Relaxed structures from a DFT study of Cl substituting for Sc at the Σ3 (112)[1-10] symmetric tilt grain boundary in L12 Al3Sc

They can include metastable forms and reference structures, such as a clean host or a free molecule. Learned potentials proposed many of the starting structures, and made any amorphous part.

A slab (Al180ClSc59, net moment 0.8 μB), relaxed in r2SCAN with the first 40 atoms held:
240
Lattice="11.5587 7.0782 0 -11.5587 7.0782 0 0 0 37.88" pbc="T T F"
Sc -2.837 4.815 17.928
Sc 2.929 4.818 17.918
Sc -2.837 11.892 17.928
Sc 2.929 11.896 17.918
Al -5.735 4.847 17.97
Al 0.047 4.75 18.023
Al 5.824 4.847 17.97
Al 0.047 11.828 18.023
Al -9.948 7.14 18.99
Al -1.516 7.138 18.99
Al 1.611 7.14 18.99
Al 10.043 7.139 18.99
Al -7.164 7.185 18.992
Al -4.304 7.18 18.992
Al 4.395 7.185 18.992
Al 7.255 7.18 18.992
Sc 0.047 2.251 20.009
Sc 0.047 9.329 20.009
Al -7.126 4.617 20.231
Al -4.346 4.615 20.234
Al 4.433 4.617 20.231
Al 7.213 4.615 20.234
Al -1.445 4.704 20.295
Al 1.534 4.707 20.292
Al -1.445 11.782 20.295
Al 1.534 11.785 20.292
Sc -2.911 2.212 20.728
Sc 2.998 2.212 20.741
Al -5.736 9.197 20.747
Al 5.823 9.198 20.747
Sc -2.911 9.29 20.728
Sc 2.998 9.29 20.741
Al -7.139 6.947 21.748
Al 4.42 6.946 21.748
Al -10.132 7.026 21.709
Al -1.352 7.026 21.714
Al 1.427 7.026 21.709
Al 10.207 7.026 21.714
Al -4.331 6.947 21.751
Al 7.228 6.947 21.751
Cl 1.604 4.385 5.876
Al 8.991 7.129 6.493
Al -2.736 7.238 6.498
Al 0.132 0.522 6.573
Al -5.524 7.155 6.648
Al 6.105 7.189 6.686
Al -0.044 7.435 6.703
Al 1.838 2.353 7.01
Al -1.528 2.459 7.22
Al -7.091 9.427 7.237
Al 4.419 9.363 7.185
Al 1.608 9.504 7.177
Al 7.399 9.508 7.244
Al -1.596 9.577 7.246
Al -4.265 9.456 7.279
Sc -0.041 12.003 7.539
Al -5.671 4.76 7.924
Sc 2.902 4.849 7.984
Al 5.729 4.783 7.967
Sc 3.037 11.825 7.986
Sc -2.789 4.84 8.069
Sc -3.008 11.909 8.104
Al -10.029 7.111 8.836
Al -7.174 7.191 8.892
Al 1.496 7.236 8.891
Al 4.37 7.18 8.9
Al 10.15 7.197 8.918
Al -4.216 7.186 8.998
Al -1.428 7.233 8.972
Al 7.345 7.247 9.028
Sc 0.081 2.494 9.682
Al 2.939 2.495 9.672
Al 2.944 9.522 9.713
Al -2.805 2.482 9.766
Sc -5.73 9.539 9.824
Sc 5.846 9.543 9.792
Al -2.858 9.553 9.798
Sc 0.038 9.574 9.752
Al -7.175 4.838 10.54
Al 1.48 4.861 10.528
Al 1.469 11.936 10.463
Al -1.365 11.954 10.498
Al -4.272 4.84 10.568
Al -1.362 4.849 10.568
Al 7.253 4.849 10.606
Al 4.364 4.851 10.551
Al 0.062 0.13 11.383
Sc -8.629 7.215 11.414
Al -5.741 7.19 11.426
Al 0.052 7.225 11.436
Sc 2.927 7.209 11.438
Al 5.816 7.2 11.434
Sc -2.837 7.196 11.478
Sc 8.728 7.2 11.474
Al 1.489 2.492 12.243
Al -1.371 2.481 12.264
Al -7.189 9.558 12.283
Al -4.29 9.552 12.302
Al -1.39 9.57 12.281
Al 1.489 9.573 12.257
Al 4.385 9.552 12.28
Al 7.281 9.557 12.288
Sc -5.734 4.844 13.074
Al -2.827 4.822 13.078
Al 2.925 4.832 13.063
Sc 5.821 4.845 13.089
Sc 0.054 4.851 13.081
Al -2.834 11.91 13.089
Sc 0.05 11.933 13.056
Al 2.927 11.914 13.055
Al -10.068 7.216 13.925
Al -7.193 7.216 13.927
Al -4.281 7.211 13.946
Al 1.49 7.219 13.943
Al 4.368 7.216 13.933
Al 7.278 7.217 13.945
Al 10.172 7.216 13.945
Al -1.391 7.218 13.956
Sc -2.845 2.48 14.844
Al 0.048 2.478 14.802
Sc 2.938 2.485 14.833
Al -5.738 9.573 14.815
Al 0.045 9.563 14.809
Sc 2.939 9.564 14.834
Al 5.825 9.574 14.809
Sc -2.849 9.559 14.853
Al -7.183 4.873 15.542
Al 4.376 4.87 15.549
Al 1.478 11.931 15.548
Al -1.387 4.849 15.559
Al -4.285 4.865 15.554
Al 1.48 4.851 15.553
Al 7.276 4.87 15.555
Al -1.385 11.93 15.556
Sc -5.734 7.22 16.413
Sc 5.824 7.222 16.413
Sc 0.048 0.117 16.475
Al -8.609 7.218 16.452
Al -2.858 7.216 16.467
Sc 0.046 7.194 16.48
Al 2.949 7.221 16.459
Al 8.701 7.216 16.462
Al -1.45 2.395 17.456
Al 1.545 2.396 17.451
Al -1.449 9.474 17.457
Al 1.544 9.475 17.452
Al -7.155 9.506 17.557
Al -4.309 9.503 17.574
Al 4.403 9.507 17.561
Al 7.249 9.503 17.573
Al -2.857 4.577 22.625
Al 2.944 4.574 22.623
Al -2.857 11.655 22.625
Al 2.943 11.652 22.624
Sc -5.739 4.563 22.656
Sc 0.046 4.616 22.652
Sc 5.82 4.563 22.656
Sc 0.046 11.694 22.651
Al -1.382 2.222 23.288
Al 1.465 2.219 23.291
Al -4.29 9.28 23.35
Al -1.382 9.3 23.289
Al 1.465 9.297 23.291
Al 7.268 9.28 23.35
Al -7.175 9.281 23.355
Al 4.383 9.281 23.356
Sc -8.63 6.974 24.237
Al -5.73 6.966 24.233
Al 0.036 6.984 24.223
Sc 2.929 6.974 24.237
Al 5.828 6.965 24.233
Al 0.036 14.063 24.223
Sc -2.843 6.971 24.262
Sc 8.715 6.971 24.262
Al -7.178 4.61 25.111
Al -4.294 4.61 25.101
Al -1.4 4.611 25.089
Al 1.488 4.612 25.1
Al 4.381 4.61 25.11
Al 7.265 4.611 25.101
Al -1.399 11.689 25.089
Al 1.488 11.69 25.101
Al -2.841 2.235 25.895
Sc 0.035 2.249 25.861
Al 2.933 2.243 25.914
Sc -5.723 9.32 25.879
Al -2.841 9.313 25.895
Sc 0.035 9.327 25.861
Al 2.933 9.322 25.915
Sc 5.836 9.32 25.879
Al -10.111 6.968 26.728
Al -7.139 6.963 26.731
Al 1.448 6.968 26.729
Al 4.418 6.963 26.732
Al -4.29 6.959 26.797
Al -1.398 6.962 26.791
Al 7.269 6.959 26.797
Al 10.16 6.962 26.791
Sc -2.843 4.563 27.541
Sc -2.844 11.641 27.541
Al -5.717 4.586 27.65
Al 0.029 4.588 27.639
Sc 2.933 4.627 27.607
Al 5.842 4.586 27.65
Al 0.028 11.665 27.64
Sc 2.933 11.706 27.61
Al -1.379 2.226 28.45
Al 1.448 2.274 28.44
Al -7.138 9.353 28.442
Al 1.449 9.351 28.44
Al 4.419 9.351 28.442
Al -4.306 9.303 28.455
Al -1.379 9.305 28.451
Al 7.253 9.303 28.456
Al -8.625 7.116 28.989
Al 2.934 7.111 28.994
Al -2.844 6.848 29.33
Al 8.715 6.848 29.33
Sc -5.774 6.954 29.366
Sc 0.089 6.952 29.363
Sc 5.785 6.954 29.367
Sc 0.089 14.031 29.363
Al -7.055 4.489 30.185
Al -4.26 4.541 30.177
Al -1.425 4.542 30.179
Al 1.368 4.494 30.178
Al 4.498 4.492 30.185
Al 7.297 4.541 30.177
Al -1.427 11.62 30.18
Al 1.363 11.569 30.178
Sc -2.84 2.107 30.911
Sc 2.938 2.115 30.923
Al 0.014 2.34 30.922
Sc -2.842 9.185 30.911
Sc 2.938 9.194 30.924
Al -5.702 9.418 30.928
Al 0.012 9.416 30.923
Al 5.859 9.416 30.929
Al -8.632 6.216 31.398
Al 2.927 6.22 31.409

A slab (Al180ClSc59, net moment 1.1 μB), relaxed in r2SCAN with the first 40 atoms held:
240
Lattice="11.5587 7.0782 0 -11.5587 7.0782 0 0 0 37.88" pbc="T T F"
Sc -2.837 4.815 17.928
Sc 2.929 4.818 17.918
Sc -2.837 11.892 17.928
Sc 2.929 11.896 17.918
Al -5.735 4.847 17.97
Al 0.047 4.75 18.023
Al 5.824 4.847 17.97
Al 0.047 11.828 18.023
Al -9.948 7.14 18.99
Al -1.516 7.138 18.99
Al 1.611 7.14 18.99
Al 10.043 7.139 18.99
Al -7.164 7.185 18.992
Al -4.304 7.18 18.992
Al 4.395 7.185 18.992
Al 7.255 7.18 18.992
Sc 0.047 2.251 20.009
Sc 0.047 9.329 20.009
Al -7.126 4.617 20.231
Al -4.346 4.615 20.234
Al 4.433 4.617 20.231
Al 7.213 4.615 20.234
Al -1.445 4.704 20.295
Al 1.534 4.707 20.292
Al -1.445 11.782 20.295
Al 1.534 11.785 20.292
Sc -2.911 2.212 20.728
Sc 2.998 2.212 20.741
Al -5.736 9.197 20.747
Al 5.823 9.198 20.747
Sc -2.911 9.29 20.728
Sc 2.998 9.29 20.741
Al -7.139 6.947 21.748
Al 4.42 6.946 21.748
Al -10.132 7.026 21.709
Al -1.352 7.026 21.714
Al 1.427 7.026 21.709
Al 10.207 7.026 21.714
Al -4.331 6.947 21.751
Al 7.228 6.947 21.751
Cl 1.394 5.423 5.768
Al 0.111 0.409 6.546
Al 8.961 7.125 6.481
Al -2.669 7.176 6.492
Al -5.614 7.254 6.647
Al 0.099 7.119 6.699
Al 6.065 7.253 6.665
Al 1.702 2.282 7.241
Al -1.452 2.43 7.228
Al -4.178 9.428 7.21
Al 1.501 9.411 7.208
Al 4.359 9.369 7.169
Al -7.183 9.525 7.17
Al 7.436 9.519 7.222
Al -1.471 9.467 7.263
Sc -0.053 11.938 7.607
Al -5.665 4.792 7.889
Al 5.687 4.816 7.908
Sc 2.793 4.864 7.909
Sc 3.014 11.802 7.987
Sc -2.749 4.809 8.082
Sc -3.01 11.881 8.079
Al -10.05 7.115 8.843
Al -7.229 7.212 8.858
Al -4.193 7.163 8.942
Al 4.344 7.168 8.894
Al 10.152 7.185 8.913
Al -1.391 7.231 8.963
Al 7.343 7.236 9
Al 1.49 7.263 8.979
Sc 0.079 2.497 9.729
Al 2.942 2.505 9.72
Sc -5.715 9.532 9.749
Al 2.932 9.524 9.733
Al -2.801 2.476 9.768
Al -2.843 9.549 9.786
Sc 5.845 9.544 9.764
Sc 0.035 9.591 9.828
Al -7.17 4.842 10.528
Al 1.483 4.866 10.544
Al 4.358 4.854 10.52
Al 1.478 11.937 10.485
Al -1.385 11.952 10.507
Al -4.275 4.838 10.554
Al 7.242 4.843 10.583
Al -1.365 4.85 10.588
Al 0.062 0.126 11.39
Sc -8.62 7.209 11.421
Al -5.735 7.19 11.402
Al 5.812 7.198 11.417
Sc -2.84 7.194 11.467
Al 0.049 7.23 11.463
Sc 2.931 7.211 11.461
Sc 8.72 7.198 11.466
Al -1.378 2.478 12.277
Al 1.495 2.487 12.258
Al -7.173 9.556 12.262
Al -4.297 9.554 12.28
Al -1.404 9.569 12.298
Al 1.495 9.576 12.287
Al 4.389 9.556 12.274
Al 7.278 9.557 12.28
Sc -5.733 4.846 13.067
Al -2.83 4.821 13.079
Sc 0.056 4.848 13.087
Al 2.93 4.826 13.061
Sc 5.82 4.848 13.08
Al -2.843 11.91 13.086
Sc 0.047 11.934 13.06
Al 2.932 11.915 13.062
Al -10.066 7.214 13.93
Al -7.187 7.217 13.92
Al -4.283 7.213 13.936
Al 4.372 7.218 13.934
Al 7.277 7.218 13.94
Al 10.168 7.216 13.947
Al -1.398 7.214 13.961
Al 1.49 7.219 13.955
Sc -2.847 2.478 14.846
Al 0.048 2.475 14.809
Sc 2.943 2.483 14.829
Al -5.736 9.573 14.804
Al 0.045 9.564 14.82
Sc 2.943 9.565 14.841
Al 5.826 9.575 14.805
Sc -2.853 9.56 14.852
Al -7.181 4.874 15.542
Al 4.379 4.868 15.547
Al 1.479 11.933 15.55
Al -1.389 4.847 15.56
Al 1.481 4.848 15.556
Al -4.285 4.867 15.551
Al 7.273 4.871 15.552
Al -1.387 11.931 15.556
Sc -5.734 7.222 16.409
Sc 5.824 7.223 16.411
Sc 0.047 0.116 16.478
Al -8.609 7.218 16.451
Al -2.859 7.216 16.467
Sc 0.045 7.193 16.484
Al 2.95 7.221 16.462
Al 8.7 7.215 16.462
Al -1.45 2.394 17.457
Al 1.546 2.395 17.451
Al -1.45 9.474 17.458
Al 1.543 9.475 17.455
Al -7.156 9.506 17.557
Al -4.309 9.503 17.574
Al 4.404 9.507 17.561
Al 7.25 9.503 17.574
Al -2.857 4.577 22.625
Al 2.944 4.574 22.623
Al -2.857 11.655 22.625
Al 2.944 11.652 22.624
Sc -5.739 4.563 22.656
Sc 0.046 4.616 22.651
Sc 5.82 4.563 22.656
Sc 0.046 11.694 22.651
Al -1.382 2.222 23.289
Al 1.465 2.219 23.291
Al -4.29 9.28 23.35
Al -1.382 9.3 23.289
Al 1.465 9.297 23.291
Al 7.268 9.28 23.35
Al -7.175 9.281 23.355
Al 4.383 9.281 23.355
Sc -8.63 6.974 24.237
Al -5.73 6.966 24.233
Al 0.036 6.984 24.223
Sc 2.929 6.974 24.237
Al 5.828 6.965 24.233
Al 0.036 14.063 24.223
Sc -2.843 6.971 24.262
Sc 8.715 6.971 24.262
Al -7.177 4.61 25.111
Al -4.293 4.611 25.101
Al -1.399 4.611 25.089
Al 1.488 4.612 25.101
Al 4.381 4.61 25.11
Al 7.265 4.611 25.101
Al -1.399 11.69 25.089
Al 1.488 11.691 25.101
Al -2.841 2.235 25.895
Sc 0.035 2.249 25.861
Al 2.933 2.243 25.914
Sc -5.723 9.32 25.879
Al -2.841 9.313 25.895
Sc 0.035 9.328 25.861
Al 2.933 9.321 25.914
Sc 5.836 9.32 25.879
Al -10.111 6.968 26.729
Al -7.14 6.963 26.731
Al 1.448 6.968 26.729
Al 4.419 6.963 26.731
Al -4.29 6.959 26.797
Al -1.398 6.962 26.791
Al 7.269 6.959 26.797
Al 10.16 6.962 26.792
Sc -2.843 4.563 27.541
Sc -2.844 11.641 27.541
Al -5.717 4.586 27.65
Al 0.029 4.587 27.64
Sc 2.933 4.628 27.608
Al 5.842 4.586 27.65
Al 0.028 11.666 27.64
Sc 2.933 11.706 27.608
Al 1.449 2.273 28.44
Al -7.139 9.352 28.442
Al 1.449 9.352 28.44
Al 4.42 9.352 28.442
Al -1.379 2.227 28.45
Al -4.306 9.303 28.456
Al -1.379 9.305 28.45
Al 7.253 9.303 28.455
Al -8.625 7.113 28.991
Al 2.934 7.113 28.991
Al -2.844 6.848 29.329
Al 8.715 6.848 29.33
Sc -5.774 6.954 29.366
Sc 0.089 6.952 29.363
Sc 5.785 6.954 29.366
Sc 0.089 14.031 29.364
Al -7.057 4.49 30.185
Al -4.261 4.541 30.177
Al -1.426 4.542 30.18
Al 1.366 4.492 30.178
Al 4.501 4.49 30.185
Al 7.298 4.541 30.177
Al -1.426 11.62 30.18
Al 1.365 11.57 30.178
Sc -2.84 2.107 30.911
Sc 2.938 2.116 30.923
Al 0.013 2.339 30.923
Sc -2.841 9.185 30.911
Sc 2.938 9.194 30.923
Al -5.701 9.417 30.929
Al 0.013 9.417 30.922
Al 5.858 9.417 30.928
Al -8.631 6.218 31.403
Al 2.927 6.219 31.404

A slab (Al180ClSc59, net moment 0.6 μB), relaxed in r2SCAN with the first 40 atoms held:
240
Lattice="11.5587 7.0782 0 -11.5587 7.0782 0 0 0 37.88" pbc="T T F"
Sc -2.837 4.815 17.928
Sc 2.929 4.818 17.918
Sc -2.837 11.892 17.928
Sc 2.929 11.896 17.918
Al -5.735 4.847 17.97
Al 0.047 4.75 18.023
Al 5.824 4.847 17.97
Al 0.047 11.828 18.023
Al -9.948 7.14 18.99
Al -1.516 7.138 18.99
Al 1.611 7.14 18.99
Al 10.043 7.139 18.99
Al -7.164 7.185 18.992
Al -4.304 7.18 18.992
Al 4.395 7.185 18.992
Al 7.255 7.18 18.992
Sc 0.047 2.251 20.009
Sc 0.047 9.329 20.009
Al -7.126 4.617 20.231
Al -4.346 4.615 20.234
Al 4.433 4.617 20.231
Al 7.213 4.615 20.234
Al -1.445 4.704 20.295
Al 1.534 4.707 20.292
Al -1.445 11.782 20.295
Al 1.534 11.785 20.292
Sc -2.911 2.212 20.728
Sc 2.998 2.212 20.741
Al -5.736 9.197 20.747
Al 5.823 9.198 20.747
Sc -2.911 9.29 20.728
Sc 2.998 9.29 20.741
Al -7.139 6.947 21.748
Al 4.42 6.946 21.748
Al -10.132 7.026 21.709
Al -1.352 7.026 21.714
Al 1.427 7.026 21.709
Al 10.207 7.026 21.714
Al -4.331 6.947 21.751
Al 7.228 6.947 21.751
Cl 1.734 4.341 5.765
Al -2.507 7.09 6.467
Al 9.032 7.123 6.466
Al 0.136 0.624 6.635
Al 0.089 7.742 6.649
Al -5.309 6.902 6.667
Al 6.109 7.071 6.739
Al 1.949 2.41 7.06
Al -1.634 2.533 7.18
Al -7.037 9.074 7.202
Al -1.715 9.6 7.17
Al 1.75 9.614 7.154
Al 4.434 9.342 7.266
Al -4.334 9.377 7.277
Al 7.295 9.417 7.303
Sc 0.085 4.979 7.477
Sc -0.056 12.031 7.479
Al -5.762 4.663 8.009
Sc 3.027 11.876 8.034
Sc -2.985 4.824 8.096
Al 5.654 4.798 8.132
Sc -3.056 11.914 8.064
Al -10.018 7.118 8.86
Al 4.343 7.136 8.926
Al -1.409 7.191 8.925
Al 1.511 7.228 8.856
Al 10.132 7.195 8.916
Al -7.117 7.126 8.977
Al -4.224 7.217 9.065
Al 7.322 7.23 9.076
Sc 0.098 2.471 9.637
Al 2.979 2.548 9.625
Al 2.941 9.52 9.713
Sc 0.025 9.597 9.691
Al -2.824 2.46 9.781
Sc -5.724 9.538 9.844
Al -2.864 9.547 9.777
Sc 5.839 9.528 9.86
Al 1.497 4.885 10.367
Al 4.327 4.845 10.53
Al -1.322 4.855 10.47
Al 1.452 11.941 10.476
Al -1.376 11.956 10.478
Al -7.191 4.821 10.585
Al -4.281 4.826 10.616
Al 7.255 4.842 10.618
Al 0.065 0.135 11.376
Sc -8.631 7.214 11.43
Al 0.062 7.219 11.381
Sc 2.921 7.215 11.441
Al -5.74 7.187 11.454
Sc -2.821 7.186 11.475
Al 5.809 7.181 11.453
Sc 8.729 7.194 11.485
Al -1.36 2.489 12.238
Al 1.492 2.509 12.201
Al 1.475 9.575 12.236
Al 4.376 9.541 12.302
Al 7.286 9.547 12.315
Al -7.183 9.553 12.282
Al -4.283 9.551 12.309
Al -1.387 9.566 12.257
Sc -5.735 4.836 13.089
Al -2.821 4.82 13.085
Al 2.918 4.842 13.056
Sc 5.821 4.838 13.101
Sc 0.054 4.856 13.051
Al -2.83 11.906 13.09
Sc 0.043 11.934 13.053
Al 2.916 11.913 13.067
Al -10.072 7.221 13.922
Al -7.196 7.214 13.935
Al -1.386 7.216 13.943
Al 1.482 7.215 13.929
Al 4.366 7.209 13.939
Al 10.175 7.217 13.944
Al -4.276 7.209 13.952
Al 7.282 7.214 13.954
Sc -2.835 2.479 14.846
Al 0.053 2.482 14.791
Sc 2.937 2.49 14.812
Al -5.737 9.57 14.821
Sc -2.847 9.557 14.847
Al 0.042 9.56 14.802
Sc 2.934 9.559 14.832
Al 5.826 9.571 14.824
Al 1.477 4.85 15.547
Al -7.186 4.867 15.546
Al 1.475 11.929 15.548
Al -1.382 4.848 15.554
Al -4.279 4.864 15.555
Al 4.372 4.868 15.55
Al 7.277 4.865 15.558
Al -1.385 11.927 15.557
Al -8.611 7.222 16.45
Sc -5.734 7.216 16.415
Sc 5.824 7.218 16.415
Sc 0.047 0.117 16.472
Al -2.857 7.214 16.464
Sc 0.045 7.194 16.474
Al 2.947 7.217 16.454
Al 8.702 7.215 16.465
Al 1.544 2.398 17.443
Al 1.542 9.474 17.448
Al -1.448 2.396 17.456
Al -1.449 9.473 17.455
Al -7.157 9.507 17.552
Al -4.31 9.503 17.571
Al 4.403 9.507 17.558
Al 7.25 9.503 17.575
Al -2.857 4.577 22.625
Al 2.944 4.574 22.624
Al -2.857 11.655 22.625
Al 2.943 11.652 22.623
Sc -5.74 4.564 22.656
Sc 0.046 4.616 22.652
Sc 5.819 4.564 22.657
Sc 0.046 11.694 22.651
Al -1.382 2.222 23.289
Al 1.465 2.22 23.291
Al -4.29 9.28 23.35
Al -1.382 9.3 23.289
Al 1.465 9.298 23.29
Al 7.268 9.28 23.35
Al -7.176 9.281 23.356
Al 4.383 9.281 23.355
Sc -8.63 6.974 24.237
Al -5.73 6.966 24.233
Al 0.036 6.984 24.223
Sc 2.929 6.974 24.237
Al 5.828 6.966 24.233
Al 0.036 14.063 24.223
Sc -2.844 6.971 24.262
Sc 8.715 6.971 24.262
Al -7.178 4.61 25.11
Al -4.294 4.611 25.101
Al -1.4 4.611 25.089
Al 1.488 4.612 25.101
Al 4.381 4.61 25.111
Al 7.265 4.611 25.101
Al -1.399 11.69 25.089
Al 1.488 11.69 25.101
Al -2.842 2.235 25.895
Sc 0.035 2.25 25.861
Al 2.933 2.243 25.915
Sc -5.723 9.32 25.879
Al -2.841 9.313 25.895
Sc 0.035 9.328 25.861
Al 2.933 9.321 25.915
Sc 5.836 9.32 25.879
Al -10.111 6.968 26.729
Al -7.14 6.963 26.731
Al 1.448 6.968 26.729
Al 4.418 6.963 26.731
Al -4.29 6.959 26.797
Al -1.399 6.962 26.791
Al 7.269 6.959 26.797
Al 10.16 6.962 26.791
Sc -2.844 4.563 27.541
Sc -2.844 11.641 27.541
Al -5.717 4.586 27.65
Al 0.028 4.588 27.639
Sc 2.933 4.627 27.608
Al 5.842 4.586 27.65
Al 0.028 11.665 27.64
Sc 2.933 11.706 27.608
Al 1.448 2.274 28.44
Al -7.139 9.352 28.442
Al 1.449 9.352 28.44
Al 4.419 9.352 28.442
Al -1.379 2.227 28.45
Al -4.306 9.303 28.455
Al -1.38 9.305 28.45
Al 7.253 9.303 28.455
Al -8.625 7.114 28.991
Al 2.934 7.113 28.991
Al -2.844 6.848 29.33
Al 8.715 6.848 29.33
Sc -5.774 6.954 29.366
Sc 0.089 6.952 29.363
Sc 5.785 6.954 29.366
Sc 0.089 14.031 29.363
Al -7.058 4.49 30.185
Al -4.261 4.541 30.177
Al -1.426 4.542 30.18
Al 1.365 4.492 30.178
Al 4.501 4.49 30.185
Al 7.298 4.541 30.177
Al -1.426 11.62 30.18
Al 1.365 11.57 30.178
Sc -2.841 2.107 30.911
Sc 2.938 2.116 30.923
Al 0.013 2.339 30.923
Sc -2.841 9.185 30.911
Sc 2.938 9.194 30.923
Al -5.701 9.417 30.928
Al 0.013 9.417 30.922
Al 5.857 9.417 30.928
Al -8.632 6.219 31.403
Al 2.927 6.218 31.403
